Relaxed surfaces of Zr2N4C (P-3m1)

Miller indices refer to the conventional cell with roughly a = 3.6 Å, c = 7.9 Å. A slab's termination, or an adsorbate's site, needn't be the most stable one. Unless it was free, the lattice is the bulk crystal's, which may come from another functional.

A (10-11) slab (3 C, 12 N and 6 Zr atoms), relaxed in RPBE:
21
Lattice="3.5954 0 0 1.7977 8.6993 0 0 0 22.3987" pbc="T T F"
N 1.798 6.834 7.514
N 1.798 1.561 7.983
C 1.798 2.787 8.205
Zr 3.595 5.956 8.268
N 1.798 4.001 8.473
Zr 1.798 8.629 8.495
N 3.595 7.83 9.285
N 3.595 5.391 10.325
N 3.595 0.34 11.034
Zr 1.798 4.508 11.039
C 3.595 1.564 11.199
N 3.595 2.787 11.365
Zr 3.595 7.318 11.36
N 1.798 6.435 12.074
N 1.798 3.997 13.114
Zr 3.595 3.197 13.903
N 3.595 7.826 13.925
Zr 1.798 5.871 14.131
C 1.798 0.34 14.193
N 1.798 1.566 14.416
N 3.595 4.992 14.884

A (10-11) slab with C added as an adsorbate (7 C, 24 N and 12 Zr atoms), relaxed in RPBE with the first 24 atoms held:
43
Lattice="7.1907 0 0 1.7977 8.6993 0 0 0 22.3987" pbc="T T F"
N 1.798 6.834 6.264
N 5.393 6.834 6.264
N 1.798 1.561 6.733
N 5.393 1.561 6.733
C 1.798 2.787 6.955
C 5.393 2.787 6.955
Zr 3.595 5.956 7.018
Zr 7.191 5.956 7.018
N 1.798 4.001 7.223
N 5.393 4.001 7.223
Zr 1.798 8.629 7.245
Zr 5.393 8.629 7.245
N 3.595 7.83 8.035
N 7.191 7.83 8.035
N 3.595 5.391 9.075
N 7.191 5.391 9.075
N 3.595 0.34 9.784
N 7.191 0.34 9.784
Zr 1.798 4.508 9.789
Zr 5.393 4.508 9.789
C 3.595 1.564 9.949
C 7.191 1.564 9.949
Zr 3.595 7.318 10.11
Zr 7.191 7.318 10.11
N 3.596 2.789 10.092
N 7.195 2.788 10.077
N 1.833 6.468 10.871
N 5.358 6.477 10.868
N 1.776 3.975 11.841
N 5.418 3.989 11.853
N 7.199 7.777 12.593
Zr 3.569 3.237 12.654
Zr 7.212 3.167 12.684
C 5.429 0.291 12.884
Zr 5.459 5.845 12.932
Zr 1.723 5.88 12.944
N 5.458 1.506 13.12
N 1.861 1.765 13.415
C 1.782 0.505 13.565
N 3.598 5.046 13.598
C 2.966 7.904 13.611
N 7.191 4.931 13.715
N 4.31 7.978 13.682

A (10-11) slab with C added as an adsorbate (7 C, 24 N and 12 Zr atoms), relaxed in RPBE with the first 24 atoms held:
43
Lattice="7.1907 0 0 1.7977 8.6993 0 0 0 22.3987" pbc="T T F"
N 1.798 6.834 6.264
N 5.393 6.834 6.264
N 1.798 1.561 6.733
N 5.393 1.561 6.733
C 1.798 2.787 6.955
C 5.393 2.787 6.955
Zr 3.595 5.956 7.018
Zr 7.191 5.956 7.018
N 1.798 4.001 7.223
N 5.393 4.001 7.223
Zr 1.798 8.629 7.245
Zr 5.393 8.629 7.245
N 3.595 7.83 8.035
N 7.191 7.83 8.035
N 3.595 5.391 9.075
N 7.191 5.391 9.075
N 3.595 0.34 9.784
N 7.191 0.34 9.784
Zr 1.798 4.508 9.789
Zr 5.393 4.508 9.789
C 3.595 1.564 9.949
C 7.191 1.564 9.949
Zr 3.595 7.318 10.11
Zr 7.191 7.318 10.11
N 3.595 2.783 10.148
N 7.206 2.787 10.14
N 1.774 6.435 10.835
N 5.411 6.429 10.854
N 1.846 4.034 11.866
N 5.384 3.989 11.871
N 3.534 8.008 12.359
Zr 3.609 3.122 12.627
Zr 7.248 3.181 12.594
C 1.748 0.454 12.791
N 7.194 7.707 12.793
Zr 1.707 5.92 12.943
Zr 5.514 5.866 12.947
C 5.342 0.24 12.972
N 5.289 1.472 13.092
N 1.765 1.649 13.171
N 7.219 4.927 13.68
N 3.606 4.866 13.863
C 3.612 6.085 14.294

A (10-11) slab (6 C, 24 N and 12 Zr atoms), relaxed in RPBE with the first 24 atoms held:
42
Lattice="7.1907 0 0 1.7977 8.6993 0 0 0 22.3987" pbc="T T F"
N 1.798 6.834 6.264
N 5.393 6.834 6.264
N 1.798 1.561 6.733
N 5.393 1.561 6.733
C 1.798 2.787 6.955
C 5.393 2.787 6.955
Zr 3.595 5.956 7.018
Zr 7.191 5.956 7.018
N 1.798 4.001 7.223
N 5.393 4.001 7.223
Zr 1.798 8.629 7.245
Zr 5.393 8.629 7.245
N 3.595 7.83 8.035
N 7.191 7.83 8.035
N 3.595 5.391 9.075
N 7.191 5.391 9.075
N 3.595 0.34 9.784
N 7.191 0.34 9.784
Zr 1.798 4.508 9.789
Zr 5.393 4.508 9.789
C 3.595 1.564 9.949
C 7.191 1.564 9.949
Zr 3.595 7.318 10.11
Zr 7.191 7.318 10.11
N 3.598 2.787 10.114
N 7.193 2.787 10.115
N 1.798 6.434 10.825
N 5.391 6.435 10.826
N 1.803 3.996 11.864
N 5.397 3.995 11.864
Zr 3.599 3.196 12.653
Zr 7.197 3.196 12.654
N 3.569 7.821 12.686
N 7.172 7.829 12.669
C 1.769 0.337 12.948
C 5.371 0.342 12.942
Zr 1.805 5.872 12.882
Zr 5.399 5.867 12.882
N 1.77 1.564 13.164
N 5.37 1.566 13.169
N 3.6 4.989 13.636
N 7.198 4.993 13.635
